Relaxed surfaces of ScSnNi4 (F-43m)

Miller indices refer to the conventional cell with roughly a = 6.8 Å. A slab's termination, or an adsorbate's site, needn't be the most stable one. Unless it was free, the lattice is the bulk crystal's, which may come from another functional.

A (111) slab (16 Ni, 4 Sc and 4 Sn atoms), relaxed in r2SCAN with the first 8 atoms held:
24
Lattice="4.8347 0 0 -2.4173 4.187 0 0 0 29.2099" pbc="T T F"
Ni 2.417 1.396 11.89
Sc 0 2.791 12.384
Ni 1.208 0.698 13.865
Ni 3.626 0.698 13.865
Ni 2.417 2.792 13.865
Sn 0 2.791 15.345
Ni 0 0 15.838
Sc 2.417 1.396 16.332
Sn 2.417 1.396 7.549
Ni 0 2.791 7.914
Sc 0 0 8.515
Ni -1.206 2.095 9.926
Ni 1.206 2.095 9.926
Ni 0 4.183 9.926
Sn 0 0 11.442
Ni 0 1.398 17.811
Ni -1.207 3.488 17.811
Ni 1.207 3.488 17.811
Sn 2.417 1.396 19.25
Ni 0 2.791 19.762
Sc 0 0 20.386
Ni 2.417 0.015 21.62
Ni 1.222 2.086 21.62
Ni 3.613 2.086 21.62

A (111) slab (32 Ni, 8 Sc and 8 Sn atoms), relaxed in r2SCAN with the first 22 atoms held:
48
Lattice="4.8347 0 0 0 8.3739 0 0 0 30.69" pbc="T T F"
Ni 2.417 1.396 11.89
Ni 0 5.583 11.89
Sc 0 2.791 12.384
Sc 2.417 6.978 12.384
Ni 1.208 0.698 13.865
Ni 3.626 0.698 13.865
Ni 2.417 2.792 13.865
Ni 1.209 4.885 13.865
Ni 3.626 4.885 13.865
Ni 0 6.979 13.865
Sn 0 2.791 15.345
Sn 2.417 6.978 15.345
Ni 0 0 15.838
Ni 2.417 4.187 15.838
Sc 2.417 1.396 16.332
Sc 0 5.583 16.332
Ni 0 1.396 17.812
Ni 1.208 3.489 17.812
Ni 3.626 3.489 17.812
Ni 2.417 5.583 17.812
Ni 1.209 7.676 17.812
Ni 3.626 7.676 17.812
Sn 2.417 1.431 7.517
Ni 0 2.513 7.944
Ni 2.417 7.218 8.006
Sc 2.417 4.257 8.499
Sc 0 8.22 8.486
Ni 1.215 2.081 9.923
Ni 3.62 2.081 9.923
Ni 0 4.159 9.865
Ni 1.22 6.225 9.896
Ni 3.615 6.225 9.896
Ni 2.417 8.329 10.01
Sn 0 0.006 11.428
Sn 2.417 4.175 11.422
Sn 2.417 1.42 19.256
Sn 0 5.51 19.254
Ni 0 2.751 19.782
Ni 2.417 7.032 19.811
Sc 0 8.331 20.172
Sc 2.417 4.151 20.445
Ni 0 4.138 21.631
Ni 1.162 6.252 21.65
Ni 3.672 6.252 21.65
Ni 1.202 1.925 21.652
Ni 3.633 1.925 21.652
Ni 2.417 8.267 21.906
Sn 0 8.308 23.103

A (100) slab (40 Ni, 10 Sc and 10 Sn atoms), relaxed in r2SCAN:
60
Lattice="6.8373 0 0 0 6.8373 0 0 0 31.9932" pbc="T T F"
Sc 0 0 7.805
Ni 6.216 2.437 8.449
Ni 0.622 4.401 8.449
Ni 4.402 0.624 8.458
Ni 2.435 6.213 8.458
Sn 1.986 1.983 8.82
Sn 4.851 4.854 8.82
Ni 4.306 2.542 9.904
Ni 2.532 4.295 9.904
Ni 5.992 0.859 10.195
Ni 0.845 5.978 10.195
Sc 0 3.419 10.849
Sc 3.419 0 10.852
Ni 2.568 2.549 11.623
Ni 4.269 4.288 11.623
Ni 0.861 0.839 11.815
Ni 5.976 5.998 11.815
Sn 5.104 1.729 12.599
Sn 1.733 5.108 12.599
Ni 2.614 0.906 13.442
Ni 0.907 2.614 13.403
Ni 5.931 4.223 13.403
Ni 4.223 5.931 13.442
Sc 0 0 14.294
Sc 3.419 3.419 14.295
Ni 6.021 2.532 15.111
Ni 0.816 4.305 15.111
Ni 4.308 0.82 15.166
Ni 2.529 6.018 15.166
Sn 1.712 1.709 15.997
Sn 5.125 5.128 15.997
Ni 4.308 2.599 16.827
Ni 2.529 4.238 16.827
Ni 6.021 0.886 16.883
Ni 0.816 5.951 16.883
Sc 3.419 0 17.698
Sc 0 3.419 17.699
Ni 0.907 0.805 18.59
Ni 2.614 2.513 18.551
Ni 4.223 4.325 18.551
Ni 5.931 6.033 18.59
Sn 5.104 1.69 19.394
Sn 1.733 5.148 19.394
Ni 0.861 2.579 20.179
Ni 5.976 4.258 20.179
Ni 2.568 0.869 20.37
Ni 4.269 5.968 20.37
Sc 0 0 21.145
Sc 3.419 3.419 21.141
Ni 5.992 2.56 21.798
Ni 0.845 4.278 21.798
Ni 4.306 0.876 22.089
Ni 2.532 5.961 22.089
Sn 1.986 1.436 23.173
Sn 4.851 5.402 23.173
Ni 6.216 0.982 23.545
Ni 4.402 2.795 23.535
Ni 2.435 4.043 23.535
Ni 0.622 5.855 23.545
Sc 0 3.419 24.188

A (110) slab (20 Ni, 5 Sc and 5 Sn atoms), relaxed in r2SCAN:
30
Lattice="4.8347 0 0 0 6.8373 0 0 0 26.9876" pbc="T T F"
Ni 0 2.79 7.721
Sn 0 5.247 8.552
Sc 2.417 3.389 8.714
Ni 1.198 0.863 8.772
Ni 3.637 0.863 8.772
Ni 2.417 5.891 9.713
Ni 0 2.51 9.951
Sn 2.417 1.681 11.127
Ni 1.203 4.249 11.064
Ni 3.631 4.249 11.064
Sc 0 6.779 11.082
Ni 2.417 5.972 12.24
Ni 0 2.559 12.304
Ni 1.207 0.824 13.494
Ni 3.627 0.824 13.494
Sc 2.417 3.42 13.494
Sn 0 5.12 13.494
Ni 0 2.559 14.683
Ni 2.417 5.972 14.748
Sn 2.417 1.681 15.86
Ni 1.203 4.249 15.924
Ni 3.631 4.249 15.924
Sc 0 6.779 15.906
Ni 0 2.51 17.036
Ni 2.417 5.891 17.274
Ni 1.198 0.863 18.215
Ni 3.637 0.863 18.215
Sc 2.417 3.389 18.274
Sn 0 5.247 18.436
Ni 0 2.79 19.267

A (311) slab (20 Ni, 5 Sc and 5 Sn atoms), relaxed in r2SCAN with the first 11 atoms held:
30
Lattice="4.8347 0 0 -2.4173 8.0174 0 0 0 24.4346" pbc="T T F"
Ni 1.209 2.551 10.543
Ni 3.626 2.551 10.543
Ni 0 6.559 10.542
Sn 2.417 5.102 10.8
Ni 2.417 0.729 11.573
Sc 0 4.373 12.346
Ni 2.417 2.915 12.603
Ni -1.209 6.924 12.604
Ni 1.209 6.924 12.604
Sn 0 1.458 12.862
Ni 2.417 5.103 13.635
Ni 2.417 7.971 7.705
Sc 2.417 3.601 8.315
Sn 2.417 0.556 8.38
Ni 0 2.088 8.526
Ni -1.24 6.14 8.584
Ni 1.24 6.14 8.584
Ni 0 4.331 9.467
Sc 0 0.033 10.28
Sc 2.417 0.733 14.376
Ni 2.417 7.316 14.642
Ni 1.21 3.263 14.68
Ni 3.624 3.263 14.68
Sn 0 5.822 14.929
Ni 0 1.46 15.761
Sc 2.417 5.084 16.414
Ni -1.153 7.642 16.583
Ni 1.153 7.642 16.583
Ni 0 3.727 16.661
Sn 2.417 2.153 17.011

A (331) slab (28 Ni, 7 Sc and 7 Sn atoms), relaxed in r2SCAN with the first 18 atoms held:
42
Lattice="4.8347 0 0 2.4173 10.537 0 0 0 26.6652" pbc="T T F"
Sn 2.417 2.773 11.176
Ni 2.417 7.21 11.372
Sc 4.835 1.109 11.568
Ni 4.835 3.882 12.156
Ni 3.626 9.15 12.156
Ni 6.044 9.15 12.156
Sn 4.835 6.655 12.744
Ni 2.417 0.555 12.941
Sc 2.417 4.991 13.137
Ni 1.209 2.495 13.725
Ni 3.626 2.495 13.725
Ni 2.417 7.764 13.724
Sn 0 0 14.313
Ni 4.835 4.437 14.51
Sc 4.835 8.873 14.705
Ni 2.417 1.109 15.293
Ni 3.626 6.377 15.293
Ni 6.043 6.377 15.293
Ni 4.835 3.06 7.642
Sn 4.835 5.628 8.113
Sc 2.417 3.876 8.466
Ni 2.417 6.721 9.001
Ni 1.194 1.423 9.118
Ni 3.64 1.424 9.118
Sn 2.417 9.484 9.486
Ni 4.835 3.322 9.869
Sc 4.835 7.81 10.053
Ni 4.835 10.442 10.476
Ni 3.626 5.279 10.58
Ni 6.043 5.28 10.58
Sn 2.417 3.855 15.822
Ni 2.417 8.287 16.204
Sc 4.835 2.14 16.42
Ni 4.835 4.965 16.781
Ni 3.637 10.243 16.767
Ni 6.032 10.243 16.767
Ni 2.417 1.767 17.533
Sn 4.835 7.92 17.503
Sc 2.417 6.104 17.768
Ni 1.222 3.702 18.295
Ni 3.613 3.702 18.295
Ni 4.835 5.742 18.901

A (211) slab (32 Ni, 8 Sc and 8 Sn atoms), relaxed in r2SCAN with the first 18 atoms held:
48
Lattice="4.8347 0 0 0 11.8425 0 0 0 25.3682" pbc="T T F"
Ni 1.208 10.362 10.94
Ni 3.626 10.362 10.94
Sn 0 0.987 11.637
Ni 2.417 2.467 11.637
Sc 0 3.948 11.637
Ni 0 8.389 11.637
Ni 1.209 6.415 12.336
Ni 3.626 6.415 12.336
Sc 2.417 0 13.033
Ni 2.417 4.442 13.033
Sn 2.417 8.882 13.033
Ni 0 10.362 13.033
Ni 1.208 2.467 13.731
Ni 3.626 2.467 13.731
Ni 0 0.494 14.429
Sn 0 4.934 14.429
Ni 2.417 6.415 14.428
Sc 0 7.895 14.429
Sn 2.417 0.972 7.487
Ni 0 2.192 7.554
Sc 2.417 3.939 7.557
Ni 2.417 8.366 7.756
Ni 1.241 6.369 8.257
Ni 3.594 6.369 8.257
Sn 0 8.772 8.549
Ni 0 4.412 8.755
Ni 2.417 10.456 8.766
Sc 0 11.783 8.898
Ni 1.216 2.498 9.556
Ni 3.619 2.498 9.556
Ni 0 6.39 10.25
Ni 2.417 0.509 10.267
Sn 2.417 4.951 10.287
Sc 2.417 7.949 10.252
Ni 1.206 10.332 15.13
Ni 3.628 10.332 15.13
Sn 2.417 0.982 15.808
Ni 0 2.466 15.782
Ni 2.417 8.374 15.879
Sc 2.417 4.012 15.967
Ni 1.16 6.421 16.447
Ni 3.674 6.421 16.447
Ni 0 4.385 17.1
Sc 0 11.787 17.136
Ni 2.417 10.426 17.161
Sn 0 8.804 17.264
Ni 1.231 2.355 17.736
Ni 3.604 2.355 17.736
